Relaxed structures: Fm-3m TiC(100) on F-43m GaSb(100)

4 cells of TiC(100) on 2 of GaSb(100), with [01-1] along [001]; the film is strained by −0.1% and −0.1% in the plane and +0.3% along its normal. The learned potential PET-MAD placed the film on the substrate, for up to three pairs of terminations. DFT then relaxed up to 6 Å on each side of the interface, with the rest of the substrate held and the rest of the film rigid, and the same atoms of each slab alone.

The interface (24 C, 16 Ga, 16 Sb and 24 Ti atoms), relaxed in r2SCAN+rVV10:
80
Lattice="4.3202 4.3202 0 -4.3202 4.3202 0 0 0 50.4" pbc="T T F"
Ga -4.312 4.32 7.501
Sb -1.821 4.32 7.616
Sb 1.836 4.323 7.62
Ga -2.161 2.16 9.226
Ga 2.159 2.159 9.223
Sb 0 2.151 10.797
Sb -0.001 6.491 10.797
Ga 0 0 12.316
Ga 0 4.32 12.316
Sb -2.16 4.32 13.843
Sb 2.16 4.32 13.843
Ga -2.16 2.16 15.371
Ga 2.16 2.16 15.371
Sb 0 2.16 16.898
Sb 0 6.48 16.898
Ga 0 0 18.426
Ga 0 4.32 18.426
Sb -2.16 4.32 19.953
Sb 2.16 4.32 19.953
Ga -2.16 2.16 21.481
Ga 2.16 2.16 21.481
Sb 0 2.16 23.008
Sb 0 6.48 23.008
Ga 0 0 24.535
Ga 0 4.32 24.535
Sb -2.142 4.32 26.043
Sb 2.142 4.32 26.043
Ga -2.161 2.16 27.581
Ga 2.16 2.16 27.581
Sb -0.001 1.859 29.101
Sb 0 6.782 29.1
Ga -0.001 4.321 30.055
C -0.001 4.322 32.039
Ti -0.001 2.142 32.144
C -2.161 2.162 32.106
C 2.159 2.162 32.106
Ti -0.001 6.502 32.144
C -0.001 0.002 32.152
Ti -2.205 4.322 32.211
Ti 2.203 4.322 32.211
Ti -0.001 0.002 34.307
Ti -2.161 2.162 34.292
C -0.001 2.167 34.267
Ti 2.159 2.162 34.292
C -2.158 4.322 34.257
Ti -0.001 4.322 34.29
C 2.156 4.322 34.257
C -0.001 6.477 34.267
C -0.001 0.002 36.435
C -2.161 2.162 36.432
Ti -0.001 2.164 36.435
C 2.159 2.162 36.432
Ti -2.16 4.322 36.448
C -0.001 4.322 36.426
Ti 2.158 4.322 36.448
Ti -0.001 6.48 36.435
Ti -0.001 0.003 38.598
Ti -2.162 2.163 38.598
C -0.001 2.161 38.605
Ti 2.159 2.163 38.598
C -2.161 4.321 38.605
Ti -0.001 4.323 38.598
C 2.159 4.321 38.605
C -0.001 6.481 38.605
Ti -0.002 2.162 40.743
Ti -2.162 4.322 40.743
Ti 2.158 4.322 40.743
Ti -0.002 6.482 40.743
C 2.158 2.161 40.76
C -0.002 4.321 40.76
C 4.318 4.321 40.76
C 2.158 6.481 40.76
Ti -0.001 0.001 42.834
Ti -2.161 2.161 42.834
Ti 2.159 2.161 42.834
Ti -0.001 4.321 42.834
C -0.001 2.162 42.934
C -2.161 4.322 42.934
C 2.159 4.322 42.934
C -0.001 6.482 42.934

The strained slab of Fm-3m TiC(100) alone (24 C and 24 Ti atoms), relaxed in r2SCAN+rVV10:
48
Lattice="4.3202 4.3202 0 -4.3202 4.3202 0 0 0 24" pbc="T T F"
C -0.001 0.002 6.571
C -2.161 2.162 6.571
C 2.159 2.162 6.571
C -0.001 4.322 6.571
Ti 0 2.162 6.672
Ti -2.16 4.322 6.672
Ti 2.16 4.322 6.672
Ti 0 6.482 6.672
C 0 2.162 8.748
C -2.16 4.322 8.748
C 2.16 4.322 8.748
C 0 6.482 8.747
Ti -0.001 0.002 8.777
Ti -2.161 2.162 8.777
Ti 2.16 2.162 8.777
Ti -0.001 4.322 8.777
C 0 0.002 10.909
C -2.16 2.162 10.909
Ti 0 2.162 10.924
C 2.16 2.162 10.909
Ti -2.16 4.322 10.924
C 0 4.322 10.909
Ti 2.16 4.322 10.924
Ti 0 6.482 10.924
Ti -0.001 0.003 13.08
Ti -2.161 2.163 13.08
C 0 2.161 13.087
Ti 2.16 2.163 13.08
C -2.16 4.321 13.087
Ti 0 4.323 13.08
C 2.16 4.321 13.087
C 0 6.481 13.087
C -0.001 0.001 15.242
C -2.161 2.161 15.242
Ti -0.001 2.162 15.226
C 2.159 2.161 15.242
Ti -2.161 4.322 15.226
C -0.001 4.321 15.242
Ti 2.159 4.322 15.226
Ti -0.001 6.482 15.226
Ti 0 0.001 17.316
Ti -2.16 2.161 17.316
Ti 2.16 2.161 17.316
Ti 0 4.321 17.316
C 0 2.162 17.416
C -2.16 4.322 17.416
C 2.16 4.322 17.416
C 0 6.482 17.416

The interface (24 C, 16 Ga, 16 Sb and 24 Ti atoms), relaxed in r2SCAN+rVV10:
80
Lattice="4.3202 4.3202 0 -4.3202 4.3202 0 0 0 50.4" pbc="T T F"
Sb 2.071 4.321 6.83
Ga 2.164 2.728 8.815
Ga 2.168 5.904 8.817
Sb 0.003 2.159 10.238
Sb 0.004 6.491 10.234
Ga -4.298 4.324 11.79
Ga -0.023 4.326 11.779
Sb -2.16 4.32 13.319
Sb 2.16 4.32 13.319
Ga -2.16 2.16 14.846
Ga 2.16 2.16 14.846
Sb 0 2.16 16.373
Sb 0 6.48 16.373
Ga 0 0 17.901
Ga 0 4.32 17.901
Sb -2.16 4.32 19.428
Sb 2.16 4.32 19.428
Ga -2.16 2.16 20.956
Ga 2.16 2.16 20.956
Sb 0 2.16 22.483
Sb 0 6.48 22.483
Ga 0 0 24.011
Ga 0 4.32 24.011
Sb -2.16 4.32 25.538
Sb 2.16 4.32 25.538
Ga -2.19 2.209 27.082
Ga -2.194 6.431 27.085
Sb 0.006 2.389 28.657
Sb 0.007 6.275 28.657
Ga 3.589 4.33 29.601
Ga 1.261 4.351 30.47
Sb -2.594 4.356 30.683
C 1.388 4.359 32.569
C -0.737 2.187 32.747
C -0.736 6.529 32.748
Ti 1.425 2.196 32.815
C -2.902 4.359 32.811
Ti -0.722 4.359 32.837
Ti 3.583 4.358 32.764
Ti 1.425 6.52 32.816
Ti -0.742 2.192 34.92
C 1.42 2.208 34.884
Ti -2.902 4.358 34.92
C -0.731 4.359 34.901
Ti 1.419 4.359 34.949
C 3.572 4.359 34.877
Ti -0.743 6.526 34.92
C 1.42 6.51 34.885
C 1.416 4.359 37.05
C -0.743 2.198 37.064
Ti 1.419 2.194 37.071
C -2.903 4.359 37.065
Ti -0.745 4.359 37.07
Ti 3.582 4.359 37.069
C -0.743 6.52 37.064
Ti 1.419 6.524 37.071
Ti -0.744 2.2 39.225
C 1.417 2.198 39.233
Ti -2.904 4.36 39.225
C -0.743 4.358 39.233
Ti 1.417 4.36 39.225
C 3.577 4.358 39.233
Ti -0.743 6.52 39.225
C 1.417 6.518 39.233
C -0.744 2.198 41.388
Ti 1.416 2.199 41.371
C -2.904 4.358 41.388
Ti -0.744 4.359 41.371
C 1.416 4.358 41.388
Ti 3.576 4.359 41.371
C -0.744 6.519 41.388
Ti 1.416 6.52 41.371
Ti -0.743 2.198 43.461
Ti -2.903 4.358 43.461
Ti 1.417 4.358 43.461
Ti -0.743 6.518 43.461
C 1.417 2.199 43.562
C -0.743 4.359 43.562
C 3.577 4.359 43.562
C 1.417 6.519 43.562
